Relaxed structures: Fm-3m SrS(100) on I-42m Ag2BaGeS4(001)

5 cells of SrS(100) on 2 of Ag2BaGeS4(001), with [031] along [1-10]; the film is strained by +1.1% and +1.1% in the plane and −0.2% along its normal. The learned potential PET-MAD placed the film on the substrate, for up to three pairs of terminations. DFT then relaxed up to 6 Å on each side of the interface, with the rest of the substrate held and the rest of the film rigid, and the same atoms of each slab alone.

The interface (24 Ag, 12 Ba, 12 Ge, 78 S and 30 Sr atoms), relaxed in r2SCAN+rVV10:
156
Lattice="6.8125 6.8125 0 -6.8125 6.8125 0 0 0 53.76" pbc="T T F"
S 1.258 1.415 6.614
S -1.277 5.429 6.601
S 1.258 8.227 6.614
S -1.277 12.242 6.601
Ag -0.01 3.42 6.696
Ag -0.01 10.233 6.696
Ge -0.007 0.008 7.778
Ge -0.007 6.82 7.778
Ba -3.407 3.408 8.04
Ba 3.406 3.408 8.04
S -5.502 5.57 9.095
S 1.311 5.57 9.095
S -1.315 8.065 9.111
S 5.498 8.065 9.111
Ag -0.001 3.415 9.8
Ag 0 10.227 9.8
Ag -3.41 6.813 9.91
Ag 3.403 6.813 9.91
S 2.094 2.119 10.683
S -2.097 4.698 10.684
S 2.094 8.931 10.683
S -2.097 11.51 10.684
Ba 0 0 11.914
Ge -3.406 3.406 11.914
Ge 3.406 3.406 11.914
Ba 0 6.813 11.914
S -2.113 2.113 13.164
S -4.7 4.7 13.164
S 2.113 4.7 13.164
S -2.113 8.925 13.164
Ag 0 3.406 13.914
Ag -3.406 6.813 13.914
Ag 3.406 6.812 13.914
Ag 0 10.219 13.914
S 1.293 1.293 14.663
S -1.293 5.519 14.663
S 5.519 5.519 14.663
S 1.293 8.106 14.663
Ge 0 0 15.914
Ba -3.406 3.406 15.914
Ba 3.406 3.406 15.914
Ge 0 6.813 15.914
S -1.293 1.293 17.165
S -5.519 5.519 17.165
S 1.293 5.519 17.165
S -1.293 8.106 17.165
Ag 0 3.406 17.914
Ag -3.406 6.813 17.914
Ag 3.406 6.812 17.914
Ag 0 10.219 17.914
S 2.113 2.113 18.664
S -2.113 4.7 18.664
S 4.7 4.7 18.664
S 2.113 8.925 18.664
Ba 0 0 19.915
Ge -3.406 3.406 19.915
Ge 3.406 3.406 19.915
Ba 0 6.813 19.915
S -2.113 2.113 21.166
S -4.7 4.7 21.166
S 2.113 4.7 21.166
S -2.113 8.925 21.166
Ag 0 3.406 21.915
Ag -3.406 6.813 21.915
Ag 3.406 6.812 21.915
Ag 0 10.219 21.915
S 1.293 1.293 22.664
S -1.293 5.519 22.664
S 5.519 5.519 22.664
S 1.293 8.106 22.664
Ge 0 0 23.915
Ba -3.406 3.406 23.915
Ba 3.406 3.406 23.915
Ge 0 6.813 23.915
S -5.504 5.516 25.148
S 1.292 5.536 25.186
S -1.296 8.091 25.182
S 5.505 8.107 25.151
Ag -0.019 3.42 25.869
Ag 0.013 10.207 25.872
Ag -3.392 6.777 26.082
Ag 3.389 6.852 26.086
S 2.1 2.119 26.639
S -2.103 11.51 26.642
S -2.1 4.662 26.784
S 2.094 8.963 26.789
Ba -6.806 6.807 27.773
Ge 3.398 3.413 27.914
Ba -0.011 6.817 27.893
Ge 3.407 10.216 28.095
S 2.116 4.691 29.179
S -4.697 4.854 29.204
S 4.716 8.759 29.179
S -2.141 8.951 29.191
Ag 3.717 6.531 29.623
Ag -3.72 7.099 29.625
Sr -3.446 10.173 31.885
S 4.795 6.064 31.995
S -4.868 7.462 31.983
Sr -0.798 2.093 32.091
Sr 0.719 11.419 32.084
S 0.579 4.784 32.212
S -0.657 8.717 32.206
Sr -2.077 6.034 32.302
Sr 1.994 7.462 32.311
S 3.362 10.154 32.346
S -0.716 1.967 35.118
Sr 0.653 4.691 35.143
Sr 4.746 6.055 35.1
Sr -4.824 7.461 35.097
Sr -0.734 8.82 35.14
S -3.445 10.164 35.057
S 0.637 11.547 35.112
S -2.105 6.095 35.19
S 2.023 7.416 35.194
Sr 3.365 10.162 35.202
Sr -0.721 1.988 38.139
S 0.641 4.713 38.139
Sr -2.084 6.075 38.139
S 4.729 6.075 38.139
S -4.809 7.438 38.139
Sr 2.004 7.438 38.139
S -0.721 8.8 38.139
Sr -3.446 10.163 38.139
S 3.366 10.163 38.139
Sr 0.641 11.525 38.139
S -0.721 1.988 41.147
Sr 0.641 4.713 41.147
S -2.084 6.075 41.147
Sr 4.729 6.075 41.147
Sr -4.809 7.438 41.147
S 2.004 7.438 41.147
Sr -0.721 8.8 41.147
S -3.446 10.163 41.147
Sr 3.366 10.163 41.147
S 0.641 11.525 41.147
S 0.645 4.715 44.143
S 4.732 6.078 44.143
S -4.805 7.44 44.143
S -0.718 8.803 44.143
S 3.37 10.165 44.143
Sr -0.718 1.993 44.158
Sr -2.08 6.08 44.158
Sr 2.007 7.443 44.158
Sr -3.443 10.168 44.158
Sr 0.645 11.53 44.158
S -0.72 1.991 47.131
Sr 0.642 4.715 47.085
S -2.082 6.078 47.131
Sr 4.73 6.078 47.085
Sr -4.808 7.44 47.085
S 2.005 7.441 47.131
Sr -0.72 8.803 47.085
S -3.445 10.166 47.131
Sr 3.367 10.165 47.085
S 0.643 11.528 47.131

The strained slab of Fm-3m SrS(100) alone (30 S and 30 Sr atoms), relaxed in r2SCAN+rVV10:
60
Lattice="6.8125 6.8125 0 -6.8125 6.8125 0 0 0 28" pbc="T T F"
S 0.645 4.714 6.508
S 4.729 6.077 6.508
S -4.808 7.44 6.509
S -0.72 8.804 6.507
S 3.366 10.164 6.508
Sr -0.719 1.99 6.559
Sr -2.082 6.078 6.558
Sr 2.005 7.44 6.555
Sr -3.448 10.165 6.558
Sr 0.643 11.527 6.559
S -0.724 1.992 9.503
Sr 0.642 4.716 9.487
S -2.085 6.08 9.501
Sr 4.727 6.079 9.486
Sr -4.809 7.443 9.487
S 2.001 7.441 9.502
Sr -0.721 8.804 9.487
S -3.448 10.167 9.504
Sr 3.366 10.166 9.487
S 0.638 11.529 9.502
Sr -0.723 1.992 12.5
S 0.639 4.717 12.5
Sr -2.086 6.08 12.5
S 4.727 6.08 12.5
S -4.811 7.442 12.5
Sr 2.002 7.442 12.5
S -0.723 8.805 12.5
Sr -3.448 10.167 12.5
S 3.364 10.167 12.5
Sr 0.639 11.53 12.5
S -0.723 1.992 15.508
Sr 0.639 4.717 15.508
S -2.086 6.08 15.508
Sr 4.727 6.08 15.508
Sr -4.811 7.442 15.508
S 2.002 7.442 15.508
Sr -0.723 8.805 15.508
S -3.448 10.167 15.508
Sr 3.364 10.167 15.508
S 0.639 11.53 15.508
Sr -0.72 1.997 18.519
S 0.642 4.719 18.505
Sr -2.082 6.085 18.519
S 4.73 6.082 18.505
S -4.808 7.444 18.505
Sr 2.005 7.447 18.519
S -0.72 8.807 18.505
Sr -3.445 10.172 18.519
S 3.368 10.169 18.505
Sr 0.643 11.535 18.519
Sr 0.64 4.72 21.447
Sr 4.728 6.082 21.447
Sr -4.81 7.445 21.447
Sr -0.722 8.807 21.447
Sr 3.365 10.17 21.447
S -0.722 1.995 21.493
S -2.084 6.083 21.493
S 2.003 7.445 21.493
S -3.447 10.17 21.493
S 0.641 11.533 21.493
